Relaxed structures from a DFT study of Ge on Ga's site at the threading screw (c-type) dislocation in GaN (P63mc)

They can include metastable forms and reference structures, such as a clean host or a free molecule. Learned potentials proposed many of the starting structures, and made any amorphous part.

The defect in the dipole's cell (Ga335GeN336, charge -1), relaxed in r2SCAN:
672
Lattice="17.5781 -19.2567 2.5678 20.6375 19.2567 -2.5087 0 0 10.3674" pbc="T T T"
N 15.375 13.301 -1.411
N 16.96 10.534 -1.341
N 23.308 10.564 -1.282
N 24.895 13.332 -1.286
N 20.136 10.549 -1.236
N 18.55 13.305 -1.206
N 21.724 13.322 -1.166
N 20.126 16.078 -0.983
N 23.299 16.093 -1.007
Ga 13.743 8.703 -0.917
Ga 26.508 8.738 -0.836
Ga 15.34 11.458 -0.809
Ga 16.932 8.705 -0.677
Ga 24.918 11.483 -0.713
Ga 15.334 5.952 -0.648
Ga 24.901 5.991 -0.6
Ga 20.126 8.718 -0.579
Ga 23.319 8.731 -0.631
Ga 18.532 11.458 -0.622
Ga 21.725 11.472 -0.589
Ga 16.936 14.205 -0.601
Ga 18.528 5.965 -0.487
Ga 21.717 5.979 -0.47
Ga 20.126 14.213 -0.479
Ga 23.319 14.225 -0.514
N 4.269 3.246 -0.275
Ga 16.94 3.213 -0.309
Ga 23.306 3.239 -0.285
Ga 18.52 16.959 -0.297
Ga 21.706 16.967 -0.256
Ga 20.126 3.224 -0.245
N 32.977 3.232 -0.214
Ga 12.195 0.459 0.025
Ga 15.377 0.465 0.004
Ga 18.558 0.468 0.026
Ga 24.878 0.52 0.044
N 7.504 3.234 0.048
Ga 21.728 0.482 0.05
N 9.265 0.389 0.232
Ga 31.419 2.148 0.151
Ga 2.653 2.29 0.198
Ga 17.001 -2.289 0.335
Ga 5.838 2.288 0.337
Ga 34.536 2.257 0.258
Ga 23.376 -2.262 0.406
N 28.239 -3.164 0.487
Ga 13.821 -2.288 0.489
N 31.177 5.947 0.502
N 9.052 5.955 0.497
Ga 26.557 -2.23 0.634
N 10.616 8.709 0.693
Ga 24.977 -5.012 0.791
N 8.948 -3.149 0.78
N 10.738 3.217 0.807
Ga 32.853 4.987 0.764
N 29.651 8.752 0.779
N 7.43 -5.927 0.932
Ga 12.241 -5.03 0.914
Ga 10.634 -2.248 0.942
Ga 9.052 2.385 0.868
N 28.9 3.564 0.93
Ga 7.394 5.035 0.863
N 12.216 5.948 0.974
N 27.967 6.122 1.041
N 13.785 8.7 1.039
Ga 26.566 -7.776 1.079
N 31.369 -3.16 1.113
Ga 8.983 7.783 1.145
N 26.437 8.792 1.116
N 15.384 11.443 1.144
Ga 10.648 -7.779 1.155
Ga 28.149 -4.99 1.186
N 24.879 11.52 1.242
N 5.817 -3.165 1.312
N 15.36 5.922 1.308
N 16.953 8.689 1.277
N 23.293 8.731 1.323
N 18.547 11.461 1.33
Ga 29.735 -7.783 1.44
Ga 9.063 -4.988 1.372
N 13.79 3.138 1.446
Ga 10.578 5.026 1.39
N 24.866 5.972 1.353
N 20.124 8.708 1.374
N 21.716 11.484 1.364
N 16.976 14.219 1.352
N 23.303 14.261 1.44
Ga 7.475 -7.771 1.523
N 34.531 -3.186 1.469
Ga 29.726 -2.187 1.522
N 26.295 3.173 1.482
Ga 29.602 5.159 1.474
N 18.534 5.936 1.467
N 21.703 5.954 1.484
Ga 12.157 7.791 1.536
N 20.137 14.236 1.474
N 16.951 3.167 1.648
Ga 28.07 7.904 1.621
Ga 13.75 10.542 1.641
Ga 31.323 -5.025 1.66
N 7.166 -0.376 1.655
N 28.201 0.394 1.749
N 20.112 3.182 1.71
N 23.246 3.19 1.671
N 18.556 16.993 1.656
N 21.719 17.005 1.698
Ga 5.876 -5.031 1.79
N 1.038 -0.411 1.811
N 4.173 -0.391 1.786
N 32.903 -0.408 1.751
N 36.088 -0.418 1.84
Ga 15.337 7.785 1.844
Ga 26.5 10.606 1.75
Ga 15.364 13.264 1.819
Ga 7.399 -2.256 1.887
Ga 13.742 5.029 1.875
Ga 26.505 5.063 1.896
Ga 24.911 7.825 1.9
Ga 16.942 10.531 1.889
Ga 23.322 10.569 1.948
Ga 24.92 13.335 1.945
N 29.508 -0.262 2.045
N 12.246 0.289 1.98
N 15.404 0.394 1.96
N 18.573 0.416 1.982
N 21.752 0.423 2.008
N 24.942 0.411 2.01
Ga 27.969 2.33 1.99
Ga 18.532 7.794 2.012
Ga 21.723 7.81 2.032
Ga 20.132 10.549 1.995
Ga 18.541 13.288 2.022
Ga 32.909 -2.296 2.09
Ga 12.222 2.218 2.058
N 31.326 2.422 2.116
Ga 16.935 5.043 2.113
Ga 23.31 5.064 2.138
Ga 21.729 13.307 2.063
N 15.473 -16.021 2.211
N 18.649 -16.015 2.202
Ga 4.251 -2.279 2.175
N 34.501 2.343 2.212
N 2.639 2.353 2.154
Ga 20.124 5.053 2.193
Ga 20.129 16.046 2.245
Ga 23.321 16.064 2.221
N 17.008 -2.341 2.289
N 20.197 -2.33 2.279
Ga 8.806 0.341 2.302
Ga 15.365 2.286 2.33
N 5.815 2.38 2.286
N 13.833 -2.363 2.44
N 23.399 -2.328 2.365
Ga 18.536 2.298 2.421
Ga 21.698 2.307 2.439
Ga 24.829 2.309 2.371
N 17.01 -13.284 2.459
N 20.222 -13.278 2.484
N 18.607 -5.075 2.491
N 21.806 -5.065 2.542
Ga 31.357 0.609 2.453
N 13.783 -13.29 2.6
N 18.609 -10.547 2.588
N 17.005 -7.817 2.625
N 20.21 -7.807 2.613
N 15.413 -5.086 2.588
N 26.636 -2.333 2.613
Ga 34.485 0.448 2.573
Ga 2.607 0.464 2.558
Ga 5.721 0.475 2.571
Ga 37.662 0.456 2.604
Ga 17.055 -16.974 2.738
N 23.431 -13.283 2.677
N 15.397 -10.556 2.665
N 21.817 -10.542 2.673
N 25.006 -5.047 2.747
Ga 16.994 -0.458 2.715
Ga 20.166 -0.451 2.728
N 32.835 5.102 2.722
N 13.805 -7.823 2.795
N 23.412 -7.797 2.755
Ga 13.839 -0.463 2.76
Ga 23.35 -0.441 2.768
Ga 26.559 -0.422 2.793
N 8.967 2.268 2.823
N 7.424 5.062 2.816
N 12.185 -10.548 2.91
N 25.016 -10.545 2.911
N 12.231 -5.092 2.866
N 10.68 -2.423 2.902
Ga 18.612 -14.219 3.019
N 26.6 -7.791 3.035
Ga 18.608 -3.207 2.99
Ga 21.794 -3.194 3.032
Ga 4.212 3.215 2.952
Ga 32.845 3.177 2.985
Ga 15.417 -14.231 3.056
Ga 21.798 -14.217 3.125
N 10.61 -7.767 3.111
N 28.199 -5.049 3.144
Ga 15.438 -3.217 3.074
Ga 10.714 -0.537 3.109
N 9.029 7.769 3.103
Ga 17.013 -11.475 3.21
Ga 20.201 -11.464 3.221
Ga 18.61 -8.716 3.248
Ga 17.022 -5.968 3.206
Ga 20.204 -5.955 3.186
Ga 24.996 -3.164 3.206
Ga 15.424 -8.731 3.334
Ga 21.795 -8.705 3.318
Ga 23.389 -5.94 3.316
N 9.012 -4.99 3.333
Ga 7.381 3.181 3.26
Ga 13.819 -11.487 3.364
Ga 23.384 -11.463 3.392
N 29.78 -7.794 3.396
Ga 13.849 -5.984 3.387
Ga 12.301 -3.244 3.37
N 10.624 4.971 3.352
N 29.592 5.118 3.411
Ga 24.974 -8.705 3.535
N 7.429 -7.744 3.481
N 29.924 -2.447 3.47
N 12.199 7.753 3.495
Ga 12.233 -8.719 3.573
Ga 26.559 -5.941 3.607
N 31.409 -5.082 3.61
N 28.043 7.85 3.58
N 13.785 10.527 3.597
Ga 10.64 -11.483 3.698
Ga 10.656 -5.934 3.736
N 5.844 -4.976 3.748
Ga 28.197 -3.213 3.71
Ga 8.977 5.928 3.722
Ga 31.304 5.941 3.731
N 26.475 10.589 3.705
N 7.433 -2.17 3.846
N 13.789 4.985 3.833
N 15.369 7.763 3.8
N 16.962 10.531 3.843
N 15.378 13.293 3.772
Ga 9.065 -8.682 3.927
Ga 28.147 -8.708 3.866
N 27.856 2.247 3.922
N 26.454 5.058 3.87
N 24.885 7.814 3.856
Ga 10.569 8.703 3.921
N 20.138 10.546 3.948
N 23.308 10.566 3.902
N 24.893 13.337 3.899
Ga 29.746 -5.959 4.022
Ga 9.081 -3.166 3.984
N 32.989 -2.274 4.036
N 12.237 2.174 4.003
Ga 10.562 3.138 4
N 18.545 7.778 3.965
N 21.716 7.795 3.985
Ga 29.705 8.729 4.008
N 18.556 13.296 3.975
N 21.725 13.321 4.017
N 4.26 -2.23 4.131
Ga 29.751 -0.619 4.057
Ga 29.344 3.384 4.091
N 16.956 5.011 4.068
N 20.126 5.027 4.148
N 23.291 5.041 4.094
Ga 7.477 -5.923 4.16
Ga 12.148 5.934 4.201
N 20.131 16.074 4.2
N 23.3 16.094 4.176
N 15.372 2.244 4.284
N 24.817 2.276 4.321
Ga 28.064 6.047 4.279
Ga 13.743 8.701 4.267
Ga 31.385 -3.289 4.361
N 31.358 0.488 4.433
N 18.539 2.262 4.375
N 21.696 2.272 4.393
Ga 26.498 8.76 4.355
Ga 15.341 11.452 4.375
Ga 5.897 -3.172 4.538
N 2.658 0.505 4.51
N 5.858 0.538 4.503
N 34.52 0.489 4.525
Ga 15.334 5.951 4.536
Ga 16.933 8.703 4.507
Ga 24.914 11.49 4.474
N 37.691 0.495 4.557
Ga 24.904 5.997 4.574
Ga 20.127 8.716 4.605
Ga 23.317 8.733 4.553
Ga 18.534 11.453 4.561
Ga 21.725 11.471 4.595
Ga 16.944 14.19 4.581
N 17.039 -16.916 4.693
Ga 34.529 -3.228 4.693
N 13.772 -0.512 4.716
N 16.968 -0.495 4.669
N 20.145 -0.487 4.682
N 23.3 -0.484 4.72
Ga 13.733 3.2 4.669
Ga 26.418 3.266 4.692
Ga 18.528 5.965 4.697
Ga 21.718 5.98 4.712
Ga 20.128 14.21 4.704
Ga 23.318 14.227 4.67
N 26.393 -0.484 4.755
N 18.593 -3.231 4.945
Ga 7.51 -0.404 4.896
N 4.264 3.246 4.908
Ga 16.937 3.213 4.876
Ga 20.118 3.226 4.943
Ga 23.279 3.248 4.911
N 32.848 3.246 4.945
Ga 18.526 16.951 4.886
Ga 21.709 16.966 4.927
N 15.411 -14.171 5.012
N 18.612 -14.169 4.974
N 15.388 -3.238 5.03
N 21.796 -3.225 4.989
Ga 1.063 -0.456 5.04
Ga 32.906 -0.489 4.951
Ga 4.263 -0.447 5.021
Ga 28.009 0.501 4.991
N 21.807 -14.163 5.078
N 20.208 -5.965 5.141
Ga 36.093 -0.467 5.07
N 10.465 -0.407 5.087
N 17.007 -11.438 5.164
N 20.211 -11.434 5.174
N 18.608 -8.703 5.201
N 17.002 -5.971 5.16
N 25.008 -3.217 5.167
Ga 12.195 0.46 5.209
Ga 15.377 0.465 5.188
Ga 18.556 0.467 5.211
Ga 21.724 0.479 5.234
Ga 24.866 0.506 5.233
N 7.503 3.234 5.232
N 13.8 -11.443 5.32
N 23.412 -11.445 5.346
N 15.401 -8.708 5.288
N 21.814 -8.701 5.272
N 13.792 -5.969 5.343
N 23.416 -5.961 5.273
N 12.165 -3.21 5.333
Ga 15.437 -16.058 5.443
Ga 18.617 -16.047 5.433
N 9.265 0.39 5.415
Ga 2.645 2.292 5.381
Ga 34.47 2.281 5.416
N 12.193 -8.708 5.531
N 25.014 -8.714 5.492
Ga 17 -2.289 5.519
Ga 20.186 -2.282 5.508
Ga 5.835 2.288 5.52
N 26.616 -5.954 5.566
Ga 23.374 -2.266 5.592
Ga 31.343 2.21 5.601
Ga 17.01 -13.305 5.687
Ga 20.196 -13.294 5.713
N 10.595 -11.466 5.66
N 10.59 -5.936 5.696
Ga 18.605 -5.039 5.721
N 28.24 -3.172 5.667
Ga 13.822 -2.288 5.673
N 9.052 5.954 5.681
N 31.21 5.952 5.694
Ga 13.821 -13.32 5.82
Ga 18.605 -10.547 5.818
N 28.194 -8.726 5.823
Ga 20.201 -7.789 5.844
Ga 15.421 -5.046 5.819
Ga 21.793 -5.03 5.772
Ga 26.556 -2.238 5.818
Ga 23.378 -13.299 5.903
Ga 15.418 -10.557 5.894
Ga 21.792 -10.541 5.902
N 9.017 -8.692 5.885
Ga 17.013 -7.798 5.856
N 29.576 3.207 5.937
N 10.616 8.707 5.877
Ga 13.828 -7.801 6.025
Ga 23.388 -7.783 5.984
N 29.786 -5.956 5.98
Ga 24.976 -5.015 5.975
N 8.948 -3.147 5.964
N 10.739 3.217 5.991
Ga 7.394 5.034 6.046
Ga 32.867 4.996 5.952
N 29.657 8.728 5.964
Ga 12.235 -10.556 6.136
Ga 24.977 -10.549 6.138
N 7.429 -5.921 6.116
Ga 12.242 -5.028 6.098
Ga 10.634 -2.247 6.126
Ga 9.051 2.386 6.052
N 12.217 5.947 6.158
N 28.075 5.965 6.23
N 13.786 8.697 6.223
Ga 10.651 -7.772 6.34
Ga 26.565 -7.778 6.263
N 31.376 -3.18 6.295
Ga 8.983 7.783 6.329
N 26.479 8.735 6.306
N 15.387 11.436 6.328
Ga 28.149 -4.997 6.368
N 24.895 11.499 6.428
N 5.817 -3.164 6.496
N 15.363 5.92 6.492
N 24.901 5.952 6.531
N 16.957 8.684 6.461
N 23.308 8.719 6.506
N 18.553 11.452 6.514
N 21.723 11.476 6.548
N 16.986 14.199 6.534
Ga 29.735 -7.787 6.624
Ga 9.064 -4.985 6.556
N 34.551 -3.21 6.645
N 13.793 3.137 6.63
N 26.514 3.168 6.638
Ga 10.579 5.026 6.574
Ga 29.718 4.984 6.631
N 20.132 8.702 6.558
N 23.311 14.252 6.624
Ga 7.476 -7.765 6.707
Ga 29.729 -2.215 6.702
N 18.541 5.932 6.651
N 21.721 5.946 6.667
Ga 12.158 7.789 6.72
N 20.143 14.229 6.657
Ga 31.325 -5.037 6.846
N 7.167 -0.375 6.839
N 16.96 3.165 6.833
Ga 28.112 7.81 6.801
Ga 13.751 10.539 6.825
N 18.565 16.98 6.841
N 32.941 -0.468 6.904
N 28.249 0.387 6.944
N 20.139 3.179 6.897
N 23.321 3.186 6.862
Ga 26.518 10.571 6.933
N 21.725 16.999 6.881
Ga 5.876 -5.028 6.974
N 1.043 -0.413 6.994
N 4.176 -0.391 6.97
N 36.1 -0.427 7.025
Ga 15.339 7.784 7.028
Ga 15.368 13.256 7.003
Ga 7.4 -2.255 7.071
N 15.407 0.393 7.144
Ga 13.743 5.028 7.059
Ga 26.529 5.053 7.107
Ga 24.924 7.81 7.086
Ga 16.945 10.526 7.073
Ga 23.329 10.56 7.132
Ga 24.928 13.321 7.127
N 29.54 -0.301 7.222
N 12.247 0.288 7.164
N 18.579 0.417 7.166
N 21.765 0.425 7.191
N 24.969 0.418 7.19
Ga 12.225 2.217 7.243
Ga 28.209 2.324 7.162
Ga 18.536 7.791 7.196
Ga 21.731 7.804 7.217
Ga 20.137 10.543 7.179
Ga 18.549 13.277 7.208
Ga 21.735 13.301 7.247
Ga 32.933 -2.335 7.26
N 2.646 2.352 7.336
Ga 16.94 5.042 7.298
Ga 23.33 5.062 7.328
N 15.436 -16.015 7.393
N 18.635 -16.016 7.386
Ga 4.253 -2.278 7.359
N 31.547 2.265 7.444
N 34.557 2.339 7.367
Ga 20.135 5.052 7.379
Ga 20.137 16.038 7.429
Ga 23.327 16.058 7.404
N 17.01 -2.34 7.473
N 20.201 -2.327 7.463
Ga 8.808 0.342 7.486
Ga 15.371 2.286 7.514
Ga 24.945 2.32 7.54
N 5.818 2.38 7.469
N 17.01 -13.284 7.642
N 13.833 -2.364 7.624
N 23.405 -2.319 7.55
Ga 18.551 2.298 7.605
Ga 21.74 2.309 7.623
N 20.22 -13.279 7.667
N 18.608 -5.073 7.674
N 21.807 -5.062 7.726
Ga 34.499 0.445 7.738
Ga 2.611 0.464 7.741
Ga 31.438 0.48 7.698
N 13.789 -13.291 7.782
N 15.398 -10.556 7.849
N 18.609 -10.547 7.772
N 17.006 -7.816 7.809
N 20.21 -7.806 7.797
N 15.413 -5.085 7.772
N 26.643 -2.334 7.795
Ga 5.723 0.475 7.754
Ga 37.67 0.454 7.785
Ga 17.031 -16.969 7.917
N 23.43 -13.284 7.861
N 21.817 -10.542 7.856
N 23.412 -7.797 7.938
N 25.006 -5.046 7.931
Ga 13.841 -0.463 7.944
Ga 16.998 -0.457 7.898
Ga 20.175 -0.446 7.912
N 32.836 5.084 7.912
N 13.806 -7.824 7.979
Ga 23.367 -0.429 7.953
Ga 26.581 -0.422 7.971
N 8.968 2.268 8.007
N 7.425 5.062 8
N 12.189 -10.548 8.095
N 25.016 -10.546 8.094
N 12.231 -5.095 8.05
N 10.68 -2.425 8.086
Ga 4.215 3.216 8.135
Ga 15.418 -14.23 8.244
Ga 18.61 -14.219 8.203
N 26.599 -7.794 8.219
Ga 18.61 -3.205 8.173
Ga 21.798 -3.189 8.215
Ga 32.963 3.173 8.21
Ga 21.796 -14.217 8.308
N 10.608 -7.775 8.297
N 28.197 -5.06 8.327
Ga 15.439 -3.217 8.258
Ga 10.714 -0.539 8.293
N 9.03 7.77 8.287
Ga 17.013 -11.475 8.394
Ga 20.201 -11.464 8.405
Ga 18.61 -8.715 8.432
Ga 17.023 -5.967 8.389
Ga 20.205 -5.953 8.37
Ga 25 -3.162 8.389
Ga 7.382 3.181 8.444
Ga 13.822 -11.486 8.548
Ga 15.425 -8.73 8.518
Ga 21.795 -8.705 8.502
Ga 23.389 -5.939 8.5
N 9.012 -4.994 8.516
N 10.625 4.972 8.535
Ga 23.384 -11.464 8.576
N 29.781 -7.799 8.58
Ga 13.849 -5.985 8.571
Ga 12.301 -3.246 8.554
N 29.923 -2.487 8.647
N 29.561 4.931 8.621
Ga 24.973 -8.707 8.719
N 7.433 -7.756 8.664
N 12.199 7.754 8.679
Ga 12.234 -8.721 8.759
Ga 26.556 -5.946 8.792
N 31.414 -5.095 8.795
N 28.053 7.799 8.75
N 13.785 10.53 8.781
Ga 10.647 -11.492 8.892
Ga 10.655 -5.94 8.92
N 5.847 -4.981 8.932
Ga 28.193 -3.226 8.896
Ga 8.977 5.929 8.905
Ga 31.254 5.886 8.907
N 26.481 10.572 8.886
Ga 28.146 -8.709 9.05
N 7.434 -2.173 9.029
N 13.789 4.985 9.016
N 15.369 7.764 8.984
N 24.885 7.805 9.039
Ga 9.063 -8.7 9.112
N 27.974 2.278 9.108
N 26.437 5.042 9.059
N 18.544 7.779 9.149
Ga 10.569 8.705 9.104
Ga 29.746 -5.964 9.207
Ga 9.081 -3.169 9.168
N 33.016 -2.322 9.211
Ga 29.758 -0.67 9.248
N 12.238 2.174 9.187
Ga 10.563 3.138 9.183
N 21.716 7.794 9.169
Ga 29.695 8.711 9.19
Ga 7.478 -5.932 9.343
N 4.263 -2.233 9.314
N 16.956 5.011 9.252
N 20.126 5.027 9.331
N 23.288 5.04 9.279
Ga 12.148 5.935 9.385
Ga 31.394 -3.3 9.545
N 15.373 2.244 9.467
N 24.861 2.283 9.481
Ga 28.07 5.981 9.469
N 31.409 0.311 9.64
N 18.543 2.262 9.558
N 21.708 2.273 9.573
Ge 29.541 3.21 9.628
Ga 5.899 -3.177 9.721
N 2.663 0.503 9.693
N 5.86 0.537 9.686
N 34.54 0.472 9.699
N 37.704 0.491 9.74
N 17.059 -16.918 9.871
Ga 34.546 -3.254 9.88
N 13.773 -0.513 9.9
N 16.969 -0.495 9.853
N 20.149 -0.485 9.865
N 23.308 -0.476 9.904
N 26.398 -0.478 9.93
Ga 13.734 3.2 9.852
Ga 26.488 3.264 9.902
N 18.593 -3.23 10.128
Ga 7.511 -0.406 10.079
N 15.413 -14.171 10.201
N 18.614 -14.168 10.158
N 15.388 -3.239 10.214
N 21.798 -3.222 10.172
Ga 32.97 -0.562 10.156
Ga 1.071 -0.462 10.224
Ga 36.111 -0.478 10.249
Ga 4.267 -0.449 10.204
Ga 28.027 0.49 10.163
N 21.808 -14.162 10.262
N 17.007 -11.437 10.347
N 17.001 -5.971 10.343
N 20.209 -5.963 10.324
N 25.01 -3.213 10.35
N 10.466 -0.408 10.271
N 20.211 -11.433 10.358
N 18.608 -8.702 10.385
N 13.798 -11.446 10.503
N 23.412 -11.444 10.53
N 15.4 -8.71 10.472
N 21.814 -8.7 10.456
N 13.791 -5.973 10.528
N 23.417 -5.96 10.457
N 12.165 -3.212 10.517
Ga 15.469 -16.06 10.623
Ga 18.628 -16.047 10.615
N 12.189 -8.72 10.717
N 25.015 -8.713 10.676
Ga 20.187 -2.281 10.691
N 26.617 -5.952 10.751
Ga 17.011 -13.302 10.872
Ga 20.197 -13.293 10.897
N 10.583 -11.502 10.852
N 10.589 -5.941 10.879
Ga 18.605 -5.039 10.904
Ga 13.817 -13.319 11.01
Ga 18.604 -10.546 11.002
N 28.194 -8.724 11.007
Ga 17.012 -7.798 11.039
Ga 20.201 -7.788 11.027
Ga 15.42 -5.047 11.002
Ga 21.794 -5.028 10.955
Ga 23.379 -13.298 11.087
Ga 15.415 -10.558 11.078
Ga 21.792 -10.54 11.086
N 9.015 -8.706 11.069
Ga 13.824 -7.807 11.209
Ga 23.388 -7.782 11.167
N 29.786 -5.95 11.164
Ga 12.224 -10.574 11.32
Ga 24.977 -10.548 11.322
